Relaxed surfaces of SnTi2O6 (P42/mnm)

Miller indices refer to the conventional cell with roughly a = 4.7 Å, c = 9.1 Å. A slab's termination, or an adsorbate's site, needn't be the most stable one. Unless it was free, the lattice is the bulk crystal's, which may come from another functional.

A (110) slab with H added as an adsorbate (1 H, 36 O, 6 Sn and 12 Ti atoms, net moment 1 μB), relaxed in r2SCAN with the first 18 atoms held:
55
Lattice="6.581 0 0 0 9.114 0 0 0 23.9145" pbc="T T F"
O 6.575 0.003 6.156
O 6.569 2.966 6.181
O 0.002 6.154 6.181
Ti 0.011 1.504 7.203
O 2.049 1.59 7.219
O 4.522 1.586 7.223
O 2.042 7.535 7.23
O 4.515 7.527 7.211
Ti 6.555 7.616 7.203
O 2.091 4.553 7.301
O 4.473 4.567 7.297
Sn 3.284 0.003 7.433
Sn 6.572 4.56 7.402
Ti 3.313 3.06 7.568
Ti 3.249 6.06 7.568
O 6.569 0.003 8.678
O 6.565 3.002 8.777
O 0.002 6.117 8.777
O 3.288 0.005 9.427
O 3.295 3.007 9.379
O 3.277 6.117 9.377
Sn 6.576 0.002 10.678
Ti 3.293 1.413 10.728
O 1.347 1.592 10.732
O 5.226 1.587 10.749
Ti 0.006 3.033 10.682
Sn 3.284 4.562 10.703
Ti 6.564 6.078 10.662
O 1.343 7.526 10.739
O 5.224 7.523 10.742
Ti 3.274 7.712 10.729
O 1.253 4.56 10.751
O 5.315 4.569 10.756
O 3.275 0.006 12.05
O 3.283 3.021 12.064
O 3.278 6.112 12.059
O 0.01 2.962 12.714
O -0.001 6.165 12.75
O 0.007 9.094 12.755
Ti 3.302 6.073 13.844
Ti 3.305 3.076 13.852
Sn 3.282 0.021 14.045
Sn 0.01 4.564 13.988
O 4.5 4.58 14.142
Ti 6.577 7.764 14.058
O 2.099 4.587 14.183
O 4.55 7.545 14.229
Ti 0.01 1.607 14.277
O 2.047 1.623 14.27
O 4.536 1.618 14.256
O 2.033 7.532 14.275
O 0.004 0.012 15.254
O 0.003 3.033 15.326
O 6.531 6.119 15.365
H 0.459 6.057 16.176

A (110) slab with H added as an adsorbate (1 H, 36 O, 6 Sn and 12 Ti atoms, net moment 1 μB), relaxed in r2SCAN with the first 18 atoms held:
55
Lattice="6.581 0 0 0 9.114 0 0 0 23.9145" pbc="T T F"
O 6.575 0.003 6.156
O 6.569 2.966 6.181
O 0.002 6.154 6.181
Ti 0.011 1.504 7.203
O 2.049 1.59 7.219
O 4.522 1.586 7.223
O 2.042 7.535 7.23
O 4.515 7.527 7.211
Ti 6.555 7.616 7.203
O 2.091 4.553 7.301
O 4.473 4.567 7.297
Sn 3.284 0.003 7.433
Sn 6.572 4.56 7.402
Ti 3.313 3.06 7.568
Ti 3.249 6.06 7.568
O 6.569 0.003 8.678
O 6.565 3.002 8.777
O 0.002 6.117 8.777
O 3.285 0.003 9.427
O 3.293 3.007 9.376
O 3.276 6.113 9.376
Sn 6.573 0.003 10.725
Ti 3.292 1.421 10.718
O 1.344 1.605 10.737
O 5.222 1.599 10.74
Ti 0.004 3.042 10.651
O 1.253 4.554 10.737
Sn 3.284 4.56 10.71
O 5.316 4.564 10.738
Ti 6.564 6.078 10.652
O 1.344 7.523 10.74
O 5.223 7.513 10.738
Ti 3.276 7.699 10.719
O 3.285 0.003 12.022
O 3.287 3.014 12.057
O 3.28 6.105 12.057
O 6.574 2.989 12.727
O 6.579 6.131 12.726
O 6.57 0.002 12.8
Ti 3.298 3.058 13.852
Ti 3.27 6.06 13.852
Sn 3.289 0.002 14.008
Ti 0.007 1.624 14.114
Sn 6.575 4.561 14.096
Ti 6.565 7.497 14.115
O 2.042 1.601 14.244
O 4.532 1.605 14.228
O 2.08 4.56 14.173
O 4.49 4.558 14.172
O 2.04 7.516 14.229
O 4.529 7.514 14.244
O 6.571 0.003 15.324
O 6.573 2.939 15.311
O 6.58 6.177 15.313
H 0.014 0.003 16.283

A (110) slab with H added as an adsorbate (1 H, 36 O, 6 Sn and 12 Ti atoms, net moment 1 μB), relaxed in r2SCAN with the first 18 atoms held:
55
Lattice="6.581 0 0 0 9.114 0 0 0 23.9145" pbc="T T F"
O 6.575 0.003 6.156
O 6.569 2.966 6.181
O 0.002 6.154 6.181
Ti 0.011 1.504 7.203
O 2.049 1.59 7.219
O 4.522 1.586 7.223
O 2.042 7.535 7.23
O 4.515 7.527 7.211
Ti 6.555 7.616 7.203
O 2.091 4.553 7.301
O 4.473 4.567 7.297
Sn 3.284 0.003 7.433
Sn 6.572 4.56 7.402
Ti 3.313 3.06 7.568
Ti 3.249 6.06 7.568
O 6.569 0.003 8.678
O 6.565 3.002 8.777
O 0.002 6.117 8.777
O 3.288 0.007 9.427
O 3.295 3.004 9.379
O 3.279 6.119 9.377
Sn 6.576 0.003 10.677
Ti 3.292 1.414 10.731
O 1.346 1.594 10.734
Ti 0.005 3.036 10.681
O 1.254 4.56 10.749
Sn 3.284 4.561 10.699
Ti 6.566 6.08 10.667
O 1.345 7.527 10.736
O 5.224 7.523 10.741
Ti 3.277 7.713 10.727
O 5.225 1.587 10.752
O 5.315 4.566 10.754
O 3.278 0.004 12.052
O 3.279 3.024 12.067
O 3.28 6.11 12.058
O 0.01 2.97 12.715
O 6.578 6.165 12.745
O 0.014 9.092 12.754
Ti 3.31 6.071 13.839
Ti 3.297 3.076 13.854
Sn 3.287 0.019 14.045
Sn 0.009 4.571 13.991
O 4.501 4.581 14.142
Ti 0.002 7.77 14.061
O 4.537 1.619 14.248
O 2.099 4.593 14.188
O 4.554 7.542 14.232
Ti 0.007 1.613 14.278
O 2.05 1.621 14.274
O 2.034 7.531 14.276
O 0 0.018 15.255
O 0.001 3.033 15.326
O 6.529 6.119 15.375
H 0.561 6.061 16.111

A (110) slab (36 O, 6 Sn and 12 Ti atoms), relaxed in r2SCAN with the first 18 atoms held:
54
Lattice="6.581 0 0 0 9.114 0 0 0 23.9145" pbc="T T F"
O 6.575 0.003 6.156
O 6.569 2.966 6.181
O 0.002 6.154 6.181
Ti 0.011 1.504 7.203
O 2.049 1.59 7.219
O 4.522 1.586 7.223
O 2.042 7.535 7.23
O 4.515 7.527 7.211
Ti 6.555 7.616 7.203
O 2.091 4.553 7.301
O 4.473 4.567 7.297
Sn 3.284 0.003 7.433
Sn 6.572 4.56 7.402
Ti 3.313 3.06 7.568
Ti 3.249 6.06 7.568
O 6.569 0.003 8.678
O 6.565 3.002 8.777
O 0.002 6.117 8.777
O 3.292 2.994 9.376
O 3.278 6.125 9.376
O 3.286 0.002 9.461
Sn 6.576 0.003 10.708
Ti 3.296 1.457 10.706
O 1.372 1.6 10.704
O 5.197 1.593 10.71
Ti 0.009 3.051 10.706
O 1.273 4.555 10.707
Sn 3.286 4.559 10.707
O 5.298 4.563 10.708
Ti 6.564 6.069 10.709
O 1.371 7.526 10.707
O 5.196 7.519 10.708
Ti 3.276 7.66 10.707
O 3.282 0.003 11.953
O 3.286 2.993 12.039
O 3.279 6.125 12.038
O 6.572 3.002 12.638
O 6.578 6.115 12.636
O 6.578 0.003 12.737
Ti 3.305 3.059 13.846
Ti 3.267 6.059 13.846
Sn 3.28 0.002 13.979
Sn 6.576 4.559 14.014
O 2.093 4.556 14.118
O 4.477 4.564 14.114
Ti 0.006 1.503 14.212
O 2.05 1.591 14.204
O 4.523 1.584 14.182
O 2.043 7.533 14.188
O 4.517 7.53 14.197
Ti 6.561 7.616 14.213
O 6.565 2.966 15.235
O 6.578 6.153 15.234
O 6.572 0.002 15.259
